Relaxed surfaces of Ni3Ga2Al (P-6m2)

Miller indices refer to the conventional cell with roughly a = 4.9 Å, c = 4.0 Å. A slab's termination, or an adsorbate's site, needn't be the most stable one. Unless it was free, the lattice is the bulk crystal's, which may come from another functional.

A (0001) slab (4 Al, 8 Ga and 12 Ni atoms), relaxed in r2SCAN with the first 12 atoms held:
24
Lattice="4.9015 0 0 -2.4508 4.2448 0 0 0 27.9419" pbc="T T F"
Ga 0 0 10.979
Ni -1.225 2.123 10.979
Ni 1.225 2.123 10.979
Ni 0 4.244 10.979
Ga 2.451 1.415 12.974
Al 0 2.83 12.974
Ga 0 0 14.968
Ni -1.225 2.123 14.968
Ni 1.225 2.123 14.968
Ni 0 4.244 14.968
Ga 2.451 1.415 16.963
Al 0 2.83 16.963
Ga 0 0 6.866
Ni -1.222 2.124 7.072
Ni 1.222 2.124 7.072
Ni 0 4.241 7.072
Ga 2.451 1.415 8.98
Al 0 2.83 8.987
Ga 0 0 19
Ni -1.225 2.123 18.951
Ni 1.225 2.123 18.951
Ni 0 4.244 18.951
Al 0 2.83 20.936
Ga 2.451 1.415 20.972

A (10-10) slab (4 Al, 8 Ga and 12 Ni atoms), relaxed in r2SCAN with the first 12 atoms held:
24
Lattice="3.9891 0 0 0 4.9015 0 0 0 29.5444" pbc="T T F"
Ni 0 0 11.235
Ga 0 2.451 11.235
Al 1.995 0 12.65
Ni 0 1.225 13.357
Ni 0 3.677 13.357
Ga 1.995 2.451 14.065
Ga 0 0 15.48
Ni 0 2.451 15.48
Al 1.995 2.451 16.895
Ni 0 1.226 17.602
Ni 0 3.676 17.602
Ga 1.995 0 18.31
Ga 0 0 7.045
Ni 0 2.451 7.027
Al 1.995 2.451 8.37
Ni 0 1.233 9.118
Ni 0 3.669 9.118
Ga 1.995 0 9.821
Ni 0 0 19.742
Ga 0 2.451 19.679
Al 1.995 0 21.218
Ni 0 1.262 21.779
Ni 0 3.639 21.779
Ga 1.995 2.451 22.34

A (20-21) slab (6 Al, 12 Ga and 18 Ni atoms), relaxed in r2SCAN with the first 12 atoms held:
36
Lattice="4.9015 0 0 2.4508 9.0372 0 0 0 23.9732" pbc="T T F"
Ga 4.902 7.475 10.737
Ni 1.225 0.531 11.049
Ni 3.677 0.531 11.049
Ga 2.451 5.05 11.05
Ni 4.902 5.049 11.05
Al 4.902 2.624 11.362
Ga 2.451 1.959 12.611
Ni 1.225 4.053 12.923
Ni 3.677 4.053 12.923
Ga 2.451 8.571 12.923
Ni 4.902 8.571 12.924
Al 4.902 6.146 13.236
Ga 4.905 0.45 6.982
Ni 1.272 2.534 7.409
Ni 3.632 2.535 7.41
Ni 2.451 7.205 7.365
Ga 4.903 7.152 7.369
Al 2.451 4.63 7.587
Ga 4.904 3.973 8.847
Ni 3.671 6.044 9.15
Ga 2.452 1.492 9.207
Ni 4.902 1.53 9.169
Ni 6.134 6.043 9.151
Al 2.45 8.134 9.548
Ga 2.451 5.501 14.41
Ni 2.45 3.056 14.803
Ga 4.901 3.084 14.764
Ni 3.673 7.582 14.83
Ni 6.128 7.582 14.832
Al 2.449 0.61 15.11
Ga 2.45 9.014 16.4
Ni 1.188 2.048 16.558
Ni 3.711 2.048 16.557
Ni 2.45 6.433 16.608
Ga 4.9 6.44 16.614
Al 2.448 4.145 16.946

A (30-31) slab (8 Al, 16 Ga and 24 Ni atoms), relaxed in r2SCAN with the first 18 atoms held:
48
Lattice="4.9015 0 0 2.4508 12.6979 0 0 0 23.9816" pbc="T T F"
Ga 4.902 0.934 10.324
Ni 1.226 3.05 10.324
Ni 3.676 3.05 10.324
Al 2.451 5.166 10.324
Ni 2.451 11.279 10.991
Ga 4.902 11.279 10.991
Ga 4.902 4.693 11.657
Ni 3.676 6.81 11.657
Ni 6.127 6.81 11.657
Al 2.451 8.926 11.657
Ga 2.451 2.341 12.324
Ni 4.902 2.34 12.325
Ga 4.902 8.453 12.991
Ni 3.676 10.569 12.991
Ni 6.127 10.569 12.991
Al 2.451 12.686 12.991
Ga 2.451 6.1 13.658
Ni 4.902 6.1 13.658
Ni 2.452 0.019 7.046
Ga 4.902 0.102 7.087
Ga 2.446 6.118 7.647
Al 4.901 10.334 7.648
Ni 3.717 8.247 7.761
Ni 6.086 8.248 7.762
Ga 4.901 3.8 8.344
Ni 2.451 3.904 8.332
Al 2.45 1.474 8.935
Ga 2.452 9.894 8.963
Ni 3.688 11.996 8.988
Ni 6.115 11.995 8.988
Ni 2.451 7.524 9.649
Ga 4.902 7.485 9.691
Ga 4.903 12.229 14.234
Ni 1.221 1.633 14.346
Ni 3.68 1.632 14.346
Al 4.9 3.735 14.373
Ga 2.45 9.898 14.956
Ni 4.901 9.86 14.987
Ga 2.452 3.32 15.578
Ni 1.263 5.405 15.612
Ni 3.638 5.405 15.612
Al 4.9 7.464 15.723
Ni 2.45 0.774 16.27
Ga 4.901 0.769 16.289
Ga 2.451 7.089 16.836
Ni 3.646 9.155 16.878
Ni 6.156 9.154 16.878
Al 4.903 11.274 16.936

A (0001) slab (3 Al, 6 Ga and 9 Ni atoms), relaxed in r2SCAN with the first 10 atoms held:
18
Lattice="4.9015 0 0 -2.4508 4.2448 0 0 0 23.9528" pbc="T T F"
Ga 0 0 5.615
Ni -1.222 2.125 5.827
Ni 1.222 2.125 5.827
Ni 0 4.24 5.827
Ga 2.451 1.415 7.737
Al 0 2.83 7.743
Ga 0 0 9.729
Ni -1.225 2.123 9.729
Ni 1.225 2.123 9.729
Ni 0 4.244 9.729
Ga 2.451 1.415 11.741
Al 0 2.83 11.733
Ni -1.224 2.123 13.718
Ni 1.224 2.123 13.718
Ni 0 4.243 13.718
Ga 0 0 13.772
Ga 2.451 1.415 15.742
Al 0 2.83 15.709

A (0001) slab with H added as an adsorbate (9 Al, 18 Ga, 1 H and 27 Ni atoms), relaxed in r2SCAN with the first 24 atoms held:
55
Lattice="0 8.4897 0 -7.3523 4.2448 0 0 0 23.9528" pbc="T T F"
Ga -2.451 1.415 5.722
Ga -4.902 5.66 5.722
Ga 0 5.66 5.722
Al -4.902 2.83 5.757
Al 0 2.83 5.757
Al -2.451 7.075 5.757
Ga 0 0 7.691
Ni -3.677 2.123 7.749
Ni -1.224 2.123 7.749
Ni -4.902 4.244 7.749
Ga -2.451 4.245 7.691
Ni 0 4.244 7.749
Ni -6.128 6.368 7.749
Ni -3.675 6.368 7.749
Ni -1.226 6.368 7.749
Ga -4.902 8.49 7.691
Ni -2.451 8.489 7.749
Ni -6.126 10.613 7.749
Ga -2.451 1.415 9.729
Al -4.902 2.83 9.729
Al 0 2.83 9.729
Ga -4.902 5.66 9.729
Ga 0 5.66 9.729
Al -2.451 7.075 9.729
Ni -3.675 2.122 11.734
Ni -1.224 2.124 11.741
Ni -4.902 4.247 11.734
Ga -2.452 4.246 11.746
Ni 0 4.243 11.741
Ni -6.129 6.368 11.74
Ni -3.678 6.367 11.734
Ni -1.224 6.366 11.734
Ga -4.901 8.491 11.747
Ni -2.451 8.492 11.734
Ga -0.001 8.489 11.747
Ni -6.129 10.612 11.734
Ga -2.435 1.423 13.732
Al -4.901 2.829 13.712
Al 0.001 2.83 13.742
Ga 0 5.642 13.732
Ga -4.916 5.668 13.732
Al -2.45 7.075 13.712
Ni -3.676 2.128 15.619
Ni -4.905 4.24 15.619
Ni -3.674 6.373 15.619
Ni -1.23 6.364 15.619
Ni -2.444 8.485 15.619
Ni -6.12 10.609 15.619
Ni -1.227 2.12 15.694
Ni -6.123 6.365 15.693
Ni -7.351 8.492 15.694
Ga -2.464 4.253 15.839
Ga -4.885 8.497 15.839
Ga -7.351 12.717 15.839
H -7.351 7.074 16.581

A (0001) slab with H added as an adsorbate (9 Al, 18 Ga, 1 H and 27 Ni atoms), relaxed in r2SCAN with the first 24 atoms held:
55
Lattice="0 8.4897 0 -7.3523 4.2448 0 0 0 23.9528" pbc="T T F"
Ga -2.451 1.415 5.722
Ga -4.902 5.66 5.722
Ga 0 5.66 5.722
Al -4.902 2.83 5.757
Al 0 2.83 5.757
Al -2.451 7.075 5.757
Ga 0 0 7.691
Ni -3.677 2.123 7.749
Ni -1.224 2.123 7.749
Ni -4.902 4.244 7.749
Ga -2.451 4.245 7.691
Ni 0 4.244 7.749
Ni -6.128 6.368 7.749
Ni -3.675 6.368 7.749
Ni -1.226 6.368 7.749
Ga -4.902 8.49 7.691
Ni -2.451 8.489 7.749
Ni -6.126 10.613 7.749
Ga -2.451 1.415 9.729
Al -4.902 2.83 9.729
Al 0 2.83 9.729
Ga -4.902 5.66 9.729
Ga 0 5.66 9.729
Al -2.451 7.075 9.729
Ni -3.674 2.121 11.741
Ni -1.227 2.121 11.741
Ga -7.351 4.244 11.747
Ni -4.901 4.244 11.735
Ga -2.451 4.246 11.747
Ni -0.001 4.244 11.735
Ni -6.128 6.367 11.735
Ni -3.676 6.369 11.735
Ni -1.226 6.369 11.735
Ga -4.902 8.489 11.747
Ni -2.451 8.492 11.741
Ni -6.125 10.612 11.735
Al -4.888 2.822 13.727
Al -0.013 2.822 13.727
Ga -4.902 5.66 13.72
Ga 0 5.66 13.72
Al -2.451 7.09 13.727
Ga -2.451 1.415 13.752
Ni -4.897 4.24 15.618
Ni -0.004 4.24 15.618
Ni -6.133 6.366 15.618
Ni -3.674 6.373 15.618
Ni -1.228 6.373 15.618
Ni -6.12 10.611 15.618
Ni -3.686 2.128 15.706
Ni -1.215 2.128 15.706
Ni -2.451 8.478 15.706
Ga -7.34 4.238 15.84
Ga -2.451 4.259 15.84
Ga -4.914 8.482 15.84
H -2.451 1.415 16.581
